Relaxed structures from a DFT study of interstitial O in amorphous In-Ga-Zn oxide (In:Ga:Zn = 1:4:1)

They can include metastable forms and reference structures, such as a clean host or a free molecule. Learned potentials proposed many of the starting structures, and made any amorphous part.

A periodic cell (Ga48In12O103Zn12), relaxed in r2SCAN:
175
Lattice="13.0809 0 0 0 13.0809 0 0 0 13.0809" pbc="T T T"
O 5.464 1.402 0.068
O 4.405 8.441 0.061
Ga 1.201 10.923 0.177
O 9.088 1.957 0.487
O 2.123 12.531 0.495
O 9.39 8.738 0.567
O 12.853 1.842 0.739
O 1.441 7.163 0.777
O 3.341 3.817 0.996
Ga 4.929 4.744 1.068
O 4.653 11.26 1.186
O 7.93 12.854 1.209
O 9.304 5.194 1.357
Zn 6.556 11.453 1.357
O 6.445 3.873 1.47
O 11.901 8.449 1.51
Ga 11.396 12.206 1.511
In 6.782 1.744 1.572
O 12.494 5.758 1.588
Ga 4.999 8.003 1.71
O 1.866 9.907 1.668
O 6.81 8.293 1.78
O 0.049 11.737 1.762
O 4.562 6.243 2.139
Ga 10.284 9.115 2.14
Ga 9.839 2.025 2.208
Ga 10.929 5.095 2.239
Ga 1.707 12.994 2.233
Ga 0.346 7.358 2.259
O 3.141 1.238 2.395
Ga 3.455 10.538 2.355
O 10.396 10.909 2.401
O 10.582 0.427 2.547
Ga 12.822 2.348 2.48
Ga 2.765 3.012 2.511
O 11.176 3.253 2.504
Zn 7.834 4.536 2.573
Zn 8.946 12.157 2.799
O 8.293 2.542 3.016
O 1.065 3.501 3.025
Zn 0.322 10.192 2.989
O 4.307 9.057 3.117
O 7.22 10.825 3.24
O 0.433 0.806 3.296
O 5.992 0.853 3.275
Ga 7.442 8.976 3.331
O 2.962 12.003 3.412
O 1.743 6.384 3.541
O 9.221 8.55 3.523
Ga 3.493 5.835 3.614
Ga 4.293 0.286 3.75
O 3.735 3.969 3.802
O 0.133 8.4 3.775
O 10.763 5.74 3.962
O 7.776 5.667 4.072
Zn 9.246 6.878 4.447
Zn 7.39 1.64 4.571
Zn 0.785 4.554 4.594
O 8.454 12.766 4.625
O 0 11.206 4.67
Ga 7.013 11.578 4.945
Ga 0.024 13.043 4.886
O 4.449 6.51 5.033
O 6.667 8.558 4.966
Ga 1.098 7.515 5.105
O 6.362 3.235 5.162
In 4.534 8.623 5.165
O 3.962 1.351 5.26
Ga 4.538 3.085 5.295
O 12.263 3.502 5.285
O 5.355 12.243 5.269
O 11.519 0.658 5.532
Ga 7.453 4.669 5.54
Ga 10.946 4.723 5.491
O 2.528 8.58 5.706
Ga 9.768 0.353 5.784
O 1.007 5.855 5.958
O 8.731 1.812 6.086
O 1.096 0.773 6.166
O 9.217 4.426 6.247
Ga 0.136 10.252 6.222
O 9.046 7.461 6.341
O 7.777 10.609 6.388
Ga 7.678 8.726 6.523
O 3.764 4.143 6.613
Ga 4.797 0.28 6.703
Ga 4.65 5.744 6.692
O 0.181 8.464 6.69
O 11.567 5.84 6.838
In 12.629 2.15 6.896
O 6.486 5.495 6.878
O 4.78 9.723 6.946
O 1.488 11.121 7.107
O 11.785 10.546 7.389
Ga 3.271 10.656 7.412
Ga 9.212 2.952 7.456
O 9.735 12.593 7.455
Ga 10.199 6.739 7.626
Zn 2.137 8.026 7.555
O 3.525 12.442 7.627
O 4.896 1.898 7.671
O 0.872 3.614 7.721
Ga 0.279 5.385 7.653
Ga 8.111 11.774 7.827
Ga 1.571 12.942 7.764
O 6.731 13.005 7.835
O 4.117 6.899 7.979
O 12.605 0.4 8.236
O 10.861 2.587 8.183
In 2.926 3.057 8.222
O 7.036 8.16 8.161
Ga 11.384 12.075 8.198
Zn 12.183 8.921 8.385
Ga 6.486 1.631 8.556
O 7.764 2.986 8.563
In 7.426 6.148 8.596
O 1.62 6.493 8.599
O 10.439 8.182 8.757
O 2.91 9.418 8.835
O 2.103 1.276 8.899
O 9.405 5.621 8.897
In 5.09 8.718 8.893
O 8.513 10.676 9.223
O 12.442 5.777 9.331
Ga 3.289 6.217 9.646
O 1.238 11.7 9.627
In 11.354 1.313 9.836
O 3.325 4.355 9.83
O 0.338 8.769 9.844
Ga 9.345 9.099 9.913
O 11.108 12.261 10.017
O 6.475 5.301 10.137
Ga 0.559 6.943 10.215
Ga 1.704 9.971 10.168
O 5.344 10.214 10.276
O 6.17 1.906 10.359
Zn 7.184 3.55 10.456
O 4.642 7.337 10.456
Ga 1.593 1.074 10.645
In 10.84 5.494 10.551
O 13.042 1.969 10.838
In 7.215 10.773 10.875
O 1.06 12.4 10.919
O 7.936 8.728 11.022
O 9.749 1.436 11.147
O 10.624 9.693 11.085
O 2.151 6.661 11.155
Ga 5.763 6.34 11.48
Ga 11.462 11.289 11.508
O 7.619 12.743 11.505
Ga 5.962 0.569 11.588
O 4.582 12.464 11.614
O 8.513 4.233 11.715
O 2.731 1.863 11.81
O 12.514 6.801 11.782
In 3.039 3.902 11.912
O 9.895 6.732 11.86
O 2.384 9.939 11.894
O 11.281 3.887 11.963
Ga 9.716 2.948 12.154
In 4.518 10.442 12.253
Ga 12.865 2.921 12.388
O 1.001 4.3 12.391
O 4.709 5.142 12.368
O 12.74 10.363 12.42
Ga 9.005 0.198 12.642
Zn 2.651 7.942 12.564
In 11.262 8.346 12.552
O 7.086 6.755 12.736
Ga 8.662 5.764 12.787
O 6.775 10.235 12.883
O 10.608 12.311 12.872
Zn 3.643 0.514 13.006
Ga 7.674 8.593 12.992
Ga 0.422 5.878 13.054

A periodic cell (Ga48In12O103Zn12), relaxed in HSE06:
175
Lattice="13.0809 0 0 0 13.0809 0 0 0 13.0809" pbc="T T T"
O 5.477 1.376 0.069
O 4.388 8.441 0.073
Ga 1.205 10.948 0.189
O 9.118 1.941 0.472
O 2.131 12.55 0.51
O 9.376 8.719 0.567
O 12.841 1.879 0.716
O 1.423 7.161 0.786
O 3.332 3.809 1.005
Ga 4.914 4.737 1.081
O 4.66 11.241 1.173
O 7.927 12.857 1.211
Zn 6.563 11.441 1.348
O 9.3 5.185 1.363
O 6.418 3.857 1.494
O 11.876 8.433 1.496
Ga 11.395 12.19 1.508
In 6.765 1.735 1.581
O 12.476 5.754 1.584
Ga 4.988 7.999 1.714
O 1.876 9.929 1.669
O 6.796 8.285 1.782
O 0.049 11.739 1.757
O 4.548 6.239 2.145
Ga 10.269 9.108 2.135
Ga 9.843 2.01 2.195
Ga 1.733 13.005 2.248
Ga 10.921 5.079 2.251
Ga 0.318 7.354 2.253
Ga 3.468 10.542 2.35
O 3.139 1.254 2.442
O 10.389 10.896 2.389
O 10.582 0.414 2.533
Ga 12.827 2.35 2.458
Ga 2.761 3.022 2.531
O 11.173 3.24 2.509
Zn 7.828 4.521 2.577
Zn 8.948 12.154 2.798
O 8.292 2.522 2.992
O 1.058 3.496 3.033
Zn 0.341 10.204 2.994
O 4.307 9.059 3.12
O 7.215 10.818 3.246
O 0.429 0.806 3.278
O 5.991 0.858 3.281
Ga 7.428 8.972 3.33
O 2.988 12.008 3.406
O 9.204 8.539 3.51
Ga 3.489 5.838 3.628
O 1.739 6.373 3.552
Ga 4.299 0.297 3.769
O 3.727 3.975 3.822
O 0.137 8.399 3.759
O 10.753 5.723 3.971
O 7.781 5.647 4.084
Zn 9.24 6.876 4.447
Zn 7.396 1.647 4.567
Zn 0.765 4.553 4.604
O 8.466 12.748 4.627
O 0.015 11.223 4.669
Ga 7.02 11.574 4.948
Ga 0.018 13.059 4.875
O 4.447 6.513 5.043
O 6.653 8.566 4.966
Ga 1.095 7.516 5.095
O 6.363 3.239 5.171
In 4.524 8.621 5.163
O 3.972 1.357 5.276
Ga 4.543 3.088 5.307
O 12.251 3.511 5.318
O 5.377 12.263 5.283
O 11.518 0.658 5.531
Ga 10.935 4.728 5.513
Ga 7.451 4.669 5.558
O 2.527 8.563 5.695
Ga 9.772 0.339 5.781
O 0.977 5.869 5.961
O 8.737 1.796 6.079
O 1.084 0.784 6.16
Ga 0.156 10.271 6.216
O 9.212 4.409 6.261
O 9.031 7.468 6.342
O 7.769 10.604 6.397
Ga 7.659 8.725 6.523
O 3.777 4.144 6.628
Ga 4.809 0.289 6.714
Ga 4.652 5.75 6.701
O 0.189 8.486 6.675
In 12.63 2.154 6.904
O 6.484 5.492 6.894
O 11.546 5.854 6.851
O 4.763 9.708 6.945
O 1.516 11.139 7.081
O 11.816 10.571 7.382
Ga 3.283 10.668 7.427
O 9.741 12.575 7.446
Ga 9.213 2.925 7.451
Ga 10.186 6.766 7.63
Zn 2.133 8.033 7.551
O 3.538 12.45 7.631
O 4.913 1.899 7.679
O 0.863 3.63 7.723
Ga 0.268 5.4 7.657
Ga 1.593 12.953 7.743
Ga 8.117 11.768 7.831
O 6.745 12.999 7.85
O 4.103 6.896 7.985
O 12.608 0.412 8.234
O 10.857 2.568 8.183
In 2.913 3.088 8.225
O 7.008 8.15 8.152
Ga 11.395 12.087 8.192
Zn 12.19 8.935 8.364
Ga 6.492 1.619 8.566
O 7.778 2.961 8.567
In 7.415 6.158 8.603
O 1.608 6.502 8.602
O 10.435 8.221 8.736
O 2.908 9.427 8.835
O 2.108 1.3 8.869
O 9.392 5.67 8.913
In 5.075 8.708 8.895
O 8.51 10.683 9.236
O 12.43 5.807 9.332
O 1.282 11.72 9.627
Ga 3.271 6.226 9.653
In 11.36 1.306 9.834
O 3.303 4.365 9.841
O 0.343 8.787 9.83
Ga 9.362 9.123 9.917
O 11.139 12.256 10.013
O 6.488 5.294 10.138
Ga 0.551 6.967 10.214
Ga 1.706 9.984 10.173
O 5.352 10.181 10.287
O 6.192 1.885 10.367
Zn 7.192 3.541 10.447
O 4.652 7.313 10.447
In 10.839 5.498 10.54
Ga 1.597 1.098 10.611
O 13.045 1.976 10.821
In 7.21 10.757 10.878
O 1.104 12.422 10.88
O 7.962 8.735 11.022
O 9.762 1.421 11.137
O 2.14 6.695 11.149
O 10.639 9.683 11.105
Ga 5.758 6.314 11.479
Ga 11.467 11.286 11.511
O 7.63 12.716 11.518
Ga 5.985 0.552 11.593
O 4.612 12.442 11.607
O 8.501 4.206 11.738
O 2.739 1.873 11.779
O 12.511 6.813 11.784
In 3.035 3.9 11.921
O 11.274 3.879 11.914
O 9.9 6.698 11.871
O 2.392 9.954 11.892
Ga 9.721 2.931 12.135
In 4.521 10.427 12.252
Ga 12.865 2.938 12.36
O 1 4.314 12.382
O 4.704 5.126 12.379
O 12.768 10.399 12.404
Ga 9.01 0.187 12.648
Zn 2.627 7.965 12.579
In 11.228 8.317 12.557
O 7.091 6.745 12.719
Ga 8.658 5.742 12.791
O 6.774 10.216 12.876
O 10.606 12.297 12.873
Zn 3.644 0.5 12.953
Ga 7.668 8.579 12.984
Ga 0.411 5.885 13.053

A periodic cell (Ga48In12O103Zn12, charge -1, net moment 1 μB), relaxed in r2SCAN:
175
Lattice="13.0809 0 0 0 13.0809 0 0 0 13.0809" pbc="T T T"
O 5.461 1.403 0.06
O 4.373 8.438 0.054
Ga 1.196 10.976 0.131
O 9.1 1.962 0.498
O 9.404 8.802 0.546
O 2.227 12.493 0.566
O 12.851 1.855 0.74
O 1.44 7.166 0.782
O 3.341 3.753 0.993
Ga 4.914 4.708 1.058
O 4.688 11.221 1.191
O 7.953 12.847 1.187
Zn 6.584 11.439 1.337
O 9.304 5.201 1.362
O 6.436 3.852 1.479
O 11.877 8.391 1.544
Ga 11.421 12.221 1.482
In 6.792 1.724 1.567
O 12.513 5.731 1.587
O 1.866 9.914 1.636
Ga 4.991 7.985 1.689
O 6.806 8.275 1.758
O 0.083 11.788 1.759
O 4.553 6.216 2.124
Ga 10.287 9.118 2.137
Ga 9.847 2.023 2.217
Ga 10.938 5.097 2.237
Ga 0.333 7.35 2.258
Ga 3.453 10.526 2.334
Ga 1.731 12.981 2.27
O 10.427 10.914 2.379
O 10.601 0.429 2.545
O 3.158 1.225 2.455
Ga 12.825 2.336 2.486
Ga 2.764 2.99 2.536
O 11.179 3.254 2.52
Zn 7.833 4.529 2.567
Zn 8.974 12.155 2.777
O 8.294 2.54 3.016
O 1.065 3.496 3.031
Zn 0.337 10.2 2.955
O 4.298 9.027 3.102
O 7.233 10.811 3.218
O 0.465 0.82 3.331
O 6.009 0.832 3.275
Ga 7.438 8.96 3.308
O 2.986 11.972 3.434
O 1.745 6.354 3.549
O 9.217 8.542 3.509
Ga 3.496 5.815 3.616
Ga 4.312 0.26 3.776
O 3.731 3.951 3.821
O 0.171 8.405 3.772
O 10.759 5.738 3.964
O 7.763 5.668 4.061
Zn 9.24 6.875 4.449
Zn 7.378 1.645 4.567
Zn 0.778 4.55 4.598
O 13.035 11.208 4.633
O 8.467 12.757 4.596
O 6.675 8.535 4.945
Ga 7.021 11.575 4.912
Ga 0.043 13.037 4.913
O 4.467 6.461 5.038
Ga 1.106 7.499 5.106
In 4.547 8.58 5.145
O 6.343 3.232 5.178
O 3.985 1.327 5.288
Ga 4.517 3.072 5.331
O 12.26 3.507 5.306
O 5.365 12.23 5.27
O 11.527 0.68 5.508
Ga 7.428 4.68 5.533
Ga 10.94 4.727 5.501
O 2.557 8.516 5.708
Ga 9.779 0.356 5.75
O 0.995 5.846 5.969
O 8.726 1.807 6.06
O 1.092 0.733 6.237
O 9.196 4.435 6.233
Ga 0.159 10.253 6.182
O 9.039 7.466 6.34
O 7.768 10.607 6.362
Ga 7.662 8.727 6.517
Ga 4.816 0.26 6.73
O 3.736 4.109 6.659
Ga 4.626 5.71 6.715
O 0.19 8.472 6.679
O 11.556 5.848 6.843
In 12.624 2.144 6.916
O 6.472 5.486 6.888
O 4.819 9.689 6.914
O 1.599 11.122 6.893
Ga 9.187 2.957 7.427
Ga 3.319 10.64 7.357
O 11.851 10.597 7.385
O 9.722 12.582 7.406
Ga 10.209 6.776 7.636
Zn 2.132 8.03 7.563
O 4.859 1.886 7.713
O 0.857 3.611 7.748
Ga 0.273 5.387 7.668
O 3.578 12.413 7.684
Ga 8.099 11.786 7.789
Ga 1.605 12.867 7.834
O 6.719 13.027 7.81
O 4.109 6.871 7.998
O 7.013 8.154 8.146
O 10.825 2.641 8.169
Ga 11.364 12.098 8.205
O 12.521 0.458 8.252
In 2.877 2.991 8.287
Zn 12.214 8.975 8.392
O 7.747 2.989 8.548
Ga 6.464 1.644 8.566
In 7.429 6.157 8.594
O 1.615 6.494 8.606
O 10.462 8.242 8.722
O 2.933 9.428 8.798
O 9.41 5.674 8.919
In 5.074 8.695 8.889
O 2.042 1.218 9.001
O 8.49 10.69 9.181
O 12.431 5.826 9.332
O 1.229 11.715 9.429
Ga 3.27 6.199 9.671
In 11.273 1.344 9.815
O 0.381 8.819 9.833
O 3.297 4.331 9.859
Ga 9.44 9.202 9.918
O 10.996 12.295 9.999
O 6.472 5.285 10.121
Ga 1.721 10.092 10.097
Ga 0.56 6.995 10.213
O 5.354 10.182 10.277
O 6.187 1.907 10.374
Zn 7.211 3.55 10.455
O 4.641 7.312 10.463
In 10.853 5.545 10.581
Ga 1.382 0.869 10.714
O 12.964 2.014 10.803
In 7.221 10.774 10.852
O 8.031 8.777 11.013
O 10.763 9.8 11.014
O 9.688 1.493 11.144
O 2.138 6.691 11.16
O 0.537 12.413 11.408
Ga 5.749 6.296 11.478
Ga 11.724 11.426 11.466
O 7.641 12.733 11.502
Ga 5.991 0.558 11.594
O 4.612 12.452 11.603
O 8.504 4.261 11.732
O 2.591 1.76 11.808
O 12.519 6.84 11.783
O 2.378 9.998 11.846
In 3.017 3.79 11.912
O 9.915 6.776 11.895
O 11.273 3.929 12.002
Ga 9.713 2.984 12.183
In 4.525 10.432 12.251
Ga 12.855 2.925 12.379
O 1 4.301 12.383
O 4.704 5.074 12.352
In 11.315 8.463 12.539
Ga 9.055 0.201 12.609
Zn 2.599 8.003 12.555
O 12.681 10.269 12.581
O 7.089 6.772 12.699
Ga 8.676 5.797 12.792
O 10.686 12.368 12.838
O 6.773 10.226 12.859
Zn 3.643 0.513 12.966
Ga 0.426 5.888 13.037
Ga 7.702 8.606 12.956

A periodic cell (Ga48In12O103Zn12, charge -1, net moment 1 μB), relaxed in HSE06:
175
Lattice="13.0809 0 0 0 13.0809 0 0 0 13.0809" pbc="T T T"
O 5.492 1.422 -0.001
O 4.319 8.466 0.107
Ga 1.148 10.997 0.158
O 9.162 1.938 0.444
O 9.363 8.768 0.562
O 2.231 12.492 0.588
O 12.836 1.905 0.675
O 1.408 7.157 0.807
O 3.346 3.722 1.056
Ga 4.901 4.699 1.095
O 4.697 11.235 1.19
O 7.946 12.853 1.176
Zn 6.597 11.419 1.332
O 9.303 5.151 1.35
In 6.775 1.717 1.546
O 6.425 3.839 1.488
Ga 11.405 12.172 1.484
O 12.513 5.684 1.555
O 11.803 8.301 1.569
O 1.873 9.919 1.634
Ga 4.949 7.96 1.719
O 0.068 11.763 1.744
O 6.765 8.233 1.759
Ga 10.245 9.091 2.149
Ga 9.868 1.999 2.17
Ga 10.936 5.063 2.216
O 4.534 6.191 2.176
Ga 0.279 7.315 2.257
Ga 3.464 10.528 2.321
Ga 1.765 12.991 2.277
Ga 12.862 2.361 2.42
O 10.419 10.878 2.39
O 10.591 0.397 2.514
O 3.176 1.23 2.45
O 11.191 3.226 2.509
Ga 2.811 2.992 2.647
Zn 7.832 4.497 2.578
Zn 8.972 12.146 2.76
O 8.309 2.504 2.962
O 1.082 3.481 3.05
Zn 0.385 10.204 2.979
O 4.293 9.037 3.118
O 7.252 10.778 3.203
O 0.454 0.818 3.273
O 6.024 0.823 3.25
Ga 7.401 8.926 3.299
O 3.005 11.971 3.419
O 9.177 8.523 3.515
O 1.754 6.322 3.59
Ga 4.325 0.267 3.733
Ga 3.507 5.756 3.693
O 0.183 8.393 3.752
O 10.752 5.72 3.933
O 3.716 3.919 3.978
O 7.766 5.655 4.064
Zn 9.24 6.86 4.439
Zn 7.389 1.665 4.538
Zn 0.772 4.576 4.601
O 0.062 11.242 4.645
O 8.492 12.715 4.592
O 6.634 8.545 4.945
Ga 7.073 11.523 4.906
Ga 0.051 13.079 4.882
O 6.353 3.267 5.097
O 4.424 6.483 5.113
Ga 1.129 7.516 5.093
O 3.945 1.266 5.246
In 4.521 8.6 5.161
O 5.421 12.181 5.228
O 12.251 3.533 5.313
O 11.524 0.67 5.497
Ga 7.413 4.689 5.542
Ga 10.918 4.734 5.482
Ga 4.603 2.945 5.592
Ga 9.781 0.323 5.743
O 2.539 8.572 5.707
O 0.969 5.891 5.989
O 8.72 1.766 6.057
O 1.08 0.812 6.197
O 9.192 4.4 6.22
Ga 0.23 10.298 6.199
O 8.988 7.427 6.333
O 7.809 10.557 6.363
Ga 7.634 8.693 6.511
Ga 4.887 0.214 6.635
O 0.215 8.513 6.684
O 3.723 4.092 6.796
Ga 4.596 5.715 6.774
O 11.495 5.903 6.796
In 12.584 2.155 6.897
O 6.443 5.446 6.919
O 4.793 9.69 6.945
O 1.601 11.184 7.019
O 5.219 1.901 7.326
O 11.875 10.625 7.33
Ga 9.22 2.923 7.4
Ga 3.348 10.702 7.418
O 9.749 12.55 7.398
Ga 10.176 6.814 7.641
Zn 2.132 8.09 7.581
Ga 0.161 5.548 7.654
O 3.634 12.48 7.655
O 0.629 3.749 7.817
Ga 8.151 11.716 7.801
Ga 1.679 12.981 7.785
O 6.778 12.912 7.87
O 4.062 6.896 8.038
O 6.973 8.12 8.137
O 12.574 0.441 8.23
O 10.839 2.573 8.158
Ga 11.395 12.102 8.174
Zn 12.183 9 8.348
In 2.568 3.274 8.366
Ga 6.591 1.575 8.475
O 7.84 2.939 8.572
In 7.406 6.142 8.607
O 1.57 6.566 8.641
O 10.401 8.332 8.645
O 2.927 9.504 8.839
O 2.101 1.375 8.892
O 9.393 5.727 8.932
In 5.064 8.691 8.913
O 8.497 10.672 9.23
O 12.313 6.133 9.259
Ga 3.212 6.287 9.747
O 1.558 12.054 9.657
In 11.341 1.293 9.816
O 0.369 9.018 9.809
Ga 9.405 9.172 9.932
O 3.206 4.425 9.952
O 11.104 12.23 9.985
O 6.47 5.24 10.121
Ga 1.747 10.267 10.109
Ga 0.521 7.185 10.211
O 6.161 1.851 10.258
O 5.349 10.157 10.304
Zn 7.2 3.493 10.421
O 4.665 7.295 10.488
Ga 1.489 0.735 10.608
In 10.865 5.566 10.562
O 13.069 1.928 10.739
In 7.206 10.755 10.87
O 7.996 8.742 11.016
O 9.737 1.423 11.105
O 10.705 9.726 11.067
O 2.082 6.872 11.166
Ga 5.99 0.554 11.535
Ga 5.74 6.231 11.481
Ga 11.638 11.329 11.512
O 7.635 12.716 11.498
O 4.638 12.427 11.607
O 0.422 12.451 11.627
O 2.634 1.695 11.743
O 8.493 4.189 11.727
O 11.307 3.865 11.816
O 12.512 6.848 11.778
O 9.911 6.712 11.922
O 2.36 10.076 11.868
In 3.041 3.71 11.971
Ga 9.747 2.937 12.103
Ga 12.913 2.9 12.272
O 1.027 4.305 12.334
In 4.522 10.426 12.27
O 4.684 5.041 12.383
Ga 9.044 0.181 12.607
Zn 2.521 8.112 12.628
In 11.268 8.405 12.585
O 12.648 10.201 12.609
O 7.084 6.72 12.691
Ga 8.656 5.724 12.784
O 10.642 12.303 12.85
O 6.768 10.193 12.863
Zn 3.666 0.476 12.957
Ga 0.445 5.886 13.008
Ga 7.675 8.56 12.953

A periodic cell (Ga48In12O103Zn12, charge -1, net moment 1 μB), relaxed in r2SCAN:
175
Lattice="13.0809 0 0 0 13.0809 0 0 0 13.0809" pbc="T T T"
Ga 1.266 10.926 0.125
O 5.46 1.284 0.241
O 2.123 12.552 0.438
O 9.359 8.435 0.601
O 9.057 1.924 0.65
O 13.039 1.757 0.833
O 1.532 7.025 0.784
O 3.294 3.653 0.916
Ga 4.893 4.578 1.067
O 4.622 11.126 1.219
O 9.27 5.118 1.349
O 7.927 12.799 1.296
O 11.934 8.506 1.376
Zn 6.519 11.399 1.435
O 12.442 5.742 1.513
Ga 11.36 12.181 1.491
O 1.796 9.82 1.579
O 6.347 3.69 1.655
Ga 4.992 7.917 1.658
O 0.012 11.669 1.651
In 6.719 1.56 1.835
O 6.777 8.326 1.813
O 4.547 6.146 2.064
Ga 10.298 9.055 2.088
Ga 1.603 12.98 2.143
Ga 10.904 5.062 2.243
Ga 0.344 7.312 2.172
Ga 3.366 10.434 2.34
O 10.356 10.855 2.328
O 3.099 1.165 2.442
Ga 9.787 1.959 2.359
Ga 12.765 2.279 2.545
Ga 2.679 2.932 2.465
O 11.144 3.21 2.526
O 10.655 0.402 2.569
Zn 7.807 4.451 2.6
Zn 0.275 10.144 2.926
Zn 8.953 12.08 2.901
O 4.162 8.894 3.033
O 1.019 3.439 3.081
O 8.247 2.441 3.216
O 0.435 0.751 3.329
O 7.224 10.885 3.309
O 2.715 11.896 3.314
O 5.923 0.371 3.402
Ga 7.439 9.044 3.353
Ga 3.439 5.806 3.52
O 1.681 6.293 3.521
O 9.218 8.563 3.484
O 3.725 3.938 3.656
O 0.099 8.339 3.69
Ga 4.113 0.081 3.765
O 10.701 5.733 3.957
O 7.763 5.636 4.065
Zn 9.171 6.916 4.451
Zn 0.715 4.621 4.554
O 13.046 11.141 4.627
O 8.54 12.881 4.621
O 6.622 8.477 4.901
Ga 6.749 11.911 4.888
Ga 0.031 12.954 4.893
Zn 7.574 1.697 5.007
O 4.43 6.388 4.955
O 4.796 11.663 4.974
Ga 4.518 3.158 5.143
Ga 1.035 7.528 5.09
In 4.512 8.481 5.061
O 3.938 1.394 5.2
O 6.351 3.251 5.188
O 12.211 3.568 5.349
O 11.588 0.739 5.404
Ga 10.878 4.789 5.543
Ga 7.401 4.738 5.585
O 2.515 8.499 5.626
Ga 9.885 0.34 5.804
O 0.872 5.899 5.944
O 6.512 0.335 6.158
Ga 0.438 10.347 6.202
O 1.043 0.536 6.323
O 9.152 4.459 6.295
O 8.922 7.627 6.297
O 9.036 1.832 6.435
O 7.511 10.728 6.355
O 3.688 4.12 6.504
Ga 7.474 8.845 6.513
Ga 3.846 11.032 6.485
O 0.18 8.587 6.648
Ga 4.79 0.708 6.713
Ga 4.558 5.733 6.675
O 2.014 11.132 6.699
In 12.834 2.17 6.805
O 11.45 5.977 6.843
O 6.399 5.548 6.89
O 4.802 9.552 6.856
O 9.854 12.207 7.205
Ga 10.1 6.973 7.579
Zn 2.139 8.277 7.58
O 12.475 10.944 7.637
O 3.879 12.512 7.596
Ga 9.196 3.163 7.707
O 0.823 3.731 7.735
Ga 0.195 5.52 7.675
Ga 8.183 11.698 7.784
Ga 1.972 12.738 7.803
O 4.888 2.094 7.896
O 4.049 6.882 7.959
O 11.877 0.969 8.162
In 2.88 3.165 8.216
O 6.875 8.297 8.17
Ga 11.421 12.267 8.203
Zn 12.262 9.114 8.346
O 7.024 13.05 8.33
O 7.62 3.134 8.63
In 7.233 6.321 8.633
O 1.53 6.641 8.567
O 10.474 8.471 8.598
O 2.04 1.353 8.7
Ga 6.473 1.706 8.752
O 9.236 5.923 8.824
In 4.86 8.842 8.898
O 10.51 3.299 9.009
O 2.804 9.421 8.989
O 12.356 5.881 9.339
O 8.581 10.696 9.258
Ga 3.183 6.293 9.62
O 1.574 12.108 9.624
O 3.286 4.418 9.81
O 0.28 8.924 9.895
Ga 9.453 9.166 9.946
In 11.201 1.505 10.032
O 11.081 12.356 9.996
In 10.67 5.085 10.23
O 6.492 5.388 10.233
Ga 0.481 7.081 10.202
Ga 1.613 10.25 10.208
O 5.399 10.189 10.337
Ga 1.65 0.78 10.429
O 4.586 7.332 10.432
O 6.153 1.943 10.55
Zn 7.112 3.628 10.556
In 7.259 10.742 10.887
O 0.008 1.522 10.961
O 2.074 6.65 11.142
O 8.07 8.729 11.069
O 10.714 9.673 11.224
O 9.59 1.366 11.307
Ga 5.65 6.373 11.545
Ga 11.47 11.348 11.45
O 2.736 1.708 11.607
O 4.592 12.438 11.649
O 7.587 12.679 11.602
Ga 5.978 0.535 11.711
O 9.972 6.422 11.711
In 3.039 3.773 11.826
O 8.492 4.143 11.797
O 12.613 6.856 11.833
O 0.119 11.012 11.799
O 11.342 3.566 11.876
O 2.452 9.948 11.912
Ga 9.688 2.889 12.316
O 1.001 4.176 12.323
In 4.547 10.396 12.26
Ga 12.971 2.699 12.384
O 4.736 4.998 12.362
Zn 2.628 7.946 12.505
In 11.094 8.046 12.502
Ga 8.959 0.158 12.739
Ga 8.653 5.729 12.757
O 7.072 6.729 12.75
O 6.809 10.213 12.918
O 10.584 12.254 12.87
Zn 3.636 0.511 12.982
Ga 0.486 5.798 12.975
O 4.464 8.298 13.05
Ga 7.634 8.551 13.027
